Relaxed surfaces of Pb4HfTi3O12 (I4mm)

Miller indices refer to the conventional cell with roughly a = 7.8 Å, c = 8.6 Å. A slab's termination, or an adsorbate's site, needn't be the most stable one. Unless it was free, the lattice is the bulk crystal's, which may come from another functional.

A (001) slab (3 Hf, 36 O, 12 Pb and 9 Ti atoms), relaxed in r2SCAN with the first 24 atoms held:
60
Lattice="7.8736 0 0 0 7.8736 0 0 0 27.8468" pbc="T T F"
Pb 2.045 2.045 11.782
Pb 5.828 2.045 11.782
Pb 2.045 5.828 11.782
Pb 5.828 5.828 11.782
O 0 0 12.317
O 3.937 3.937 12.274
O 3.937 0 12.372
O 0 3.937 12.372
Ti 0 0 14.082
Ti 3.937 0 14.119
Ti 0 3.937 14.119
Hf 3.937 3.937 14.237
O 1.953 0 14.483
O 5.92 0 14.483
O 3.937 1.896 14.54
O 0 1.953 14.483
O 1.896 3.937 14.54
O 5.978 3.937 14.54
O 0 5.92 14.483
O 3.937 5.978 14.54
Pb 1.892 1.892 16.065
Pb 5.982 1.892 16.065
Pb 1.892 5.982 16.065
Pb 5.982 5.982 16.065
Pb 1.912 1.978 7.758
Pb 5.962 1.978 7.758
O 0 0.55 8.023
O 3.937 0.376 8.09
O 0 3.539 8.123
O 3.937 3.631 8.115
Ti 3.937 0.018 9.783
Ti 0 3.913 9.835
Ti 3.937 3.95 9.798
Hf 0 7.865 9.891
O 2.032 0.069 10.216
O 5.841 0.069 10.216
O 1.967 3.887 10.197
O 5.907 3.887 10.197
O 0 5.829 10.212
O 3.937 5.911 10.198
O 3.937 1.981 10.305
O 0 2.032 10.404
O 3.937 3.915 16.599
O 0 0.023 16.657
O 0 3.904 16.686
O 3.937 0.049 16.766
Ti 3.937 4.042 18.346
Ti 0 4.006 18.42
Ti 3.937 7.74 18.491
Hf 0 7.776 18.564
O 3.937 5.882 18.653
O 1.987 3.799 18.799
O 5.887 3.799 18.799
O 0 5.805 18.786
O 2.035 0.138 19.028
O 5.839 0.138 19.028
O 3.937 2.04 19.079
O 0 2.013 19.172
Pb 2.036 2.093 20.298
Pb 5.837 2.093 20.298

A (100) slab (3 Hf, 36 O, 12 Pb and 9 Ti atoms), relaxed in r2SCAN:
60
Lattice="7.8736 0 0 0 8.5646 0 0 0 26.7804" pbc="T T F"
O 0 6.916 7.625
Pb 1.978 8.321 7.64
Pb 5.895 8.321 7.64
O 3.937 6.945 7.667
O 3.937 0.776 9.146
O 0 0.63 9.188
O 2.044 2.761 9.357
O 5.829 2.761 9.357
Ti 0 6.501 9.372
Ti 3.937 6.461 9.42
Hf 0 2.586 9.519
O 0 4.734 9.53
O 1.964 6.985 9.507
O 5.91 6.985 9.507
Ti 3.937 2.503 9.599
O 3.937 4.712 9.646
O 3.937 7.093 11.34
Pb 1.894 8.554 11.312
Pb 5.98 8.554 11.312
O 0 7.056 11.421
O 3.937 2.618 11.456
O 0 2.672 11.472
Pb 2.028 4.354 11.482
Pb 5.846 4.354 11.482
O 3.937 0.53 13.39
O 0 0.582 13.39
Ti 0 2.309 13.39
Ti 3.937 2.279 13.39
O 1.978 2.704 13.39
O 5.896 2.704 13.39
O 3.937 4.794 13.39
O 0 4.902 13.39
Ti 0 6.671 13.39
Hf 3.937 6.775 13.39
O 1.902 7.065 13.39
O 5.972 7.065 13.39
O 3.937 2.618 15.325
O 0 2.672 15.308
Pb 2.028 4.354 15.299
Pb 5.846 4.354 15.299
O 0 7.056 15.36
O 3.937 7.093 15.44
Pb 1.894 8.554 15.468
Pb 5.98 8.554 15.468
O 3.937 4.712 17.135
Ti 3.937 2.503 17.181
O 0 4.734 17.25
Hf 0 2.586 17.261
O 1.964 6.985 17.274
O 5.91 6.985 17.274
O 2.044 2.761 17.424
O 5.829 2.761 17.424
Ti 0 6.501 17.408
Ti 3.937 6.461 17.361
O 0 0.63 17.593
O 3.937 0.776 17.634
O 3.937 6.945 19.113
Pb 1.978 8.321 19.141
Pb 5.895 8.321 19.141
O 0 6.916 19.155

A (310) slab (5 Hf, 60 O, 20 Pb and 15 Ti atoms), relaxed in r2SCAN with the first 36 atoms held:
100
Lattice="8.5646 0 0 -4.2823 12.4493 0 0 0 27.5321" pbc="T T F"
Pb 4.294 0.097 11.823
O -0.577 6.225 11.871
Ti 1.957 6.225 11.871
O 3.705 6.225 11.871
Ti 6.24 6.225 11.871
Pb 4.294 12.352 11.92
O 5.876 1.872 12.48
O 1.537 8.023 12.471
O -2.688 8.106 12.499
O 1.537 1.845 12.563
Pb 4.294 3.686 13.019
Ti -2.288 9.959 13.116
O -0.523 9.959 13.116
Hf 1.84 9.959 13.116
O 3.803 9.959 13.116
Pb 0.012 3.783 13.213
O 5.819 5.625 13.67
O -2.688 11.813 13.734
O 1.594 5.597 13.753
O 1.537 11.895 13.762
Pb 4.294 7.567 14.313
Ti 1.957 1.245 14.361
O 3.705 1.245 14.361
Ti 6.24 1.245 14.361
O 7.987 1.245 14.361
Pb 0.012 7.372 14.41
O 5.819 3.044 14.961
O 1.594 3.127 14.989
O -2.688 9.342 14.97
O 1.537 9.314 15.052
Pb 4.294 11.156 15.509
O -0.479 4.98 15.606
Ti 1.994 4.98 15.606
O 3.76 4.98 15.606
Hf 6.122 4.98 15.606
Pb 0.012 11.253 15.703
O -1.922 6.453 7.068
Pb -0.291 5.115 7.152
O 1.012 6.806 7.227
O -2.41 12.112 7.687
O 3.762 7.629 7.942
Pb 0.164 1.022 8.129
Hf 5.69 7.64 8.239
Pb 3.879 1.39 8.311
Ti 1.981 7.752 8.363
O 1.792 2.616 8.529
O 1.403 9.491 8.597
O -2.286 9.429 8.737
O 5.857 3.149 8.884
Ti -2.15 11.26 9.233
O 3.57 11.156 9.312
O -0.379 11.57 9.395
Pb 4.323 4.692 9.548
Ti 1.833 11.153 9.478
O 5.972 0.616 9.958
O 5.859 6.816 10.008
O 1.655 7.045 10.021
O 1.414 0.458 10.13
O 3.747 2.389 10.501
Ti 6.312 2.441 10.5
O -0.459 2.479 10.534
Hf 1.686 2.556 10.553
Pb -0.11 8.566 10.694
Pb 4.283 8.931 10.873
O 1.542 10.513 11.171
O 1.662 4.446 11.253
O 5.782 4.368 11.282
O -2.665 10.515 11.29
O 1.637 6.81 16.149
O 1.56 0.706 16.187
O 5.924 0.669 16.23
O 5.805 6.909 16.314
Pb 4.158 2.337 16.649
Pb 0.091 2.487 16.794
Ti 1.869 8.553 16.939
O 3.68 8.57 16.929
Ti -2.341 8.792 16.884
O -0.559 8.981 16.974
O -2.87 10.568 17.315
O 5.783 4.136 17.46
O 1.739 4.336 17.477
O 1.656 10.624 17.665
Ti 6.32 0.049 17.936
O -0.437 12.276 17.998
Pb 4.293 6.639 18.121
O 3.805 12.398 18.052
Hf -2.393 12.447 18.284
O 1.438 8.049 18.617
O -2.724 8.26 18.673
O 1.632 1.939 18.847
Pb -0.059 5.87 18.829
O 5.988 1.595 18.909
Pb -0.057 9.909 19.102
Ti 5.777 3.445 19.17
Ti 2.226 3.666 19.165
Pb 4.432 9.979 19.386
O 4 3.778 19.581
O 6.967 4.428 19.924
O -2.517 11.322 19.869
O 1.306 4.764 20.153

A (110) slab (2 Hf, 24 O, 8 Pb and 6 Ti atoms), relaxed in r2SCAN with the first 16 atoms held:
40
Lattice="7.0239 0 0 -1.8023 6.7887 0 0 0 26.1967" pbc="T T F"
Hf 1.122 1.458 11.686
Pb 4.739 1.773 11.686
O 2.318 3.014 11.686
Pb 0.498 5.035 11.686
Ti 3.827 4.975 11.686
O 4.903 6.374 11.686
O 2.081 0.339 13.129
O -0.207 2.098 13.129
O 4.677 3.816 13.067
O 2.488 5.5 13.067
Pb 2.618 3.404 14.361
O 4.465 1.24 14.47
Ti 6.011 3.249 14.47
O 0.052 4.634 14.47
Ti 1.598 6.643 14.47
Pb 0.007 0.01 14.578
O 5.439 3.1 7.592
O 2.907 5.672 7.819
Pb 6.12 0.664 7.948
Pb 3.172 3.391 8.397
O 0.294 4.973 8.725
O 4.249 1.194 9
Ti -0.836 3.632 9.105
Ti 1.641 6.314 9.102
O -0.119 2.205 10.06
O 4.675 3.979 10.159
O 2.161 0.303 10.373
O 2.483 5.457 10.447
O 4.594 3.694 15.661
O 2.458 5.522 15.76
O 2.121 0.569 15.999
O -0.193 2.281 16.05
Ti 1.344 1.895 17.047
O 4.837 6.342 17.049
Hf 3.769 4.652 17.095
O 2.325 3.311 17.537
Pb 5.468 1.693 17.905
Pb -0.332 5.698 18.097
O 5.249 3.963 18.368
O 0.681 1.334 18.6
